Relaxed structures: F-43m TiPtSn(110) on F-43m NbFeSb(110)

1 cell of TiPtSn(110) on 1 of NbFeSb(110), with [1-10] along [1-10]; the film is strained by −4.3% and −4.3% in the plane and +4.0% along its normal. The learned potential PET-MAD placed the film on the substrate, for up to three pairs of terminations. DFT then relaxed up to 6 Å on each side of the interface, with the rest of the substrate held and the rest of the film rigid, and the same atoms of each slab alone.

The interface (11 Fe, 11 Nb, 11 Pt, 11 Sb, 11 Sn and 11 Ti atoms), relaxed in r2SCAN+rVV10:
66
Lattice="4.1792 0 0 0 5.9102 0 0 0 60.48" pbc="T T F"
Sb 4.176 3.039 7.154
Nb 4.178 0.054 7.446
Fe 2.092 1.48 7.507
Nb 2.09 2.962 9.348
Fe 0 4.489 9.414
Sb 2.09 0.003 9.483
Nb 0.001 0.015 11.543
Sb 4.178 2.97 11.485
Fe 2.089 1.488 11.551
Sb 2.09 0 13.607
Nb 2.09 2.955 13.607
Fe 0 4.433 13.607
Nb 0 0 15.696
Fe 2.09 1.478 15.696
Sb 0 2.955 15.696
Sb 2.09 0 17.786
Nb 2.09 2.955 17.786
Fe 0 4.433 17.786
Nb 0 0 19.875
Fe 2.09 1.478 19.875
Sb 0 2.955 19.875
Sb 2.09 0 21.965
Nb 2.09 2.955 21.965
Fe 0 4.433 21.965
Sb 4.179 2.945 24.049
Nb 4.179 5.9 24.047
Fe 2.089 1.468 24.052
Nb 2.088 2.938 26.137
Fe 4.178 4.417 26.147
Sb 2.089 5.888 26.132
Fe 2.088 1.445 28.212
Sb 4.178 2.889 28.205
Nb 4.178 5.902 28.204
Sn 2.088 0.01 30.359
Ti 2.088 2.821 30.377
Pt 4.177 4.33 30.432
Pt 2.087 1.346 32.664
Sn 4.177 2.905 32.664
Ti 4.177 5.78 32.66
Ti 2.087 2.82 34.918
Pt 4.177 4.301 34.926
Sn 2.087 5.859 34.92
Pt 2.088 1.344 37.182
Sn 4.177 2.901 37.183
Ti 4.176 5.773 37.182
Ti 2.087 2.818 39.453
Pt 4.177 4.3 39.453
Sn 2.087 5.856 39.453
Pt 2.088 1.344 41.723
Sn 4.177 2.901 41.724
Ti 4.176 5.773 41.723
Ti 2.087 2.818 43.994
Pt 4.177 4.3 43.994
Sn 2.087 5.856 43.995
Pt 2.088 1.344 46.265
Sn 4.177 2.901 46.266
Ti 4.176 5.773 46.265
Ti 2.087 2.82 48.505
Pt 4.176 4.305 48.521
Sn 2.087 5.86 48.532
Sn 4.176 2.879 50.746
Pt 2.086 1.341 50.794
Ti 4.177 5.784 50.825
Ti 2.087 2.974 52.916
Pt 4.176 4.421 52.915
Sn 2.083 0.177 53.355

The strained slab of F-43m TiPtSn(110) alone (11 Pt, 11 Sn and 11 Ti atoms), relaxed in r2SCAN+rVV10:
33
Lattice="4.1792 0 0 0 5.9102 0 0 0 38.4" pbc="T T F"
Sn 2.084 0.18 7.505
Ti 2.086 2.937 8.025
Pt 4.175 4.41 8.018
Pt 2.086 1.335 10.107
Ti 4.176 5.756 10.101
Sn 4.176 2.869 10.173
Ti 2.086 2.803 12.407
Pt 4.176 4.282 12.41
Sn 2.086 5.849 12.382
Pt 2.087 1.326 14.659
Sn 4.176 2.882 14.659
Ti 4.175 5.755 14.659
Ti 2.086 2.8 16.93
Pt 4.176 4.281 16.93
Sn 2.086 5.838 16.93
Pt 2.087 1.326 19.2
Sn 4.176 2.882 19.201
Ti 4.175 5.755 19.2
Ti 2.086 2.8 21.471
Pt 4.176 4.281 21.471
Sn 2.086 5.838 21.472
Pt 2.087 1.326 23.742
Sn 4.176 2.882 23.743
Ti 4.175 5.755 23.742
Ti 2.087 2.802 25.982
Pt 4.175 4.287 25.998
Sn 2.086 5.842 26.009
Sn 4.175 2.86 28.223
Pt 2.085 1.323 28.271
Ti 4.176 5.766 28.302
Ti 2.086 2.956 30.393
Pt 4.175 4.403 30.392
Sn 2.082 0.159 30.832
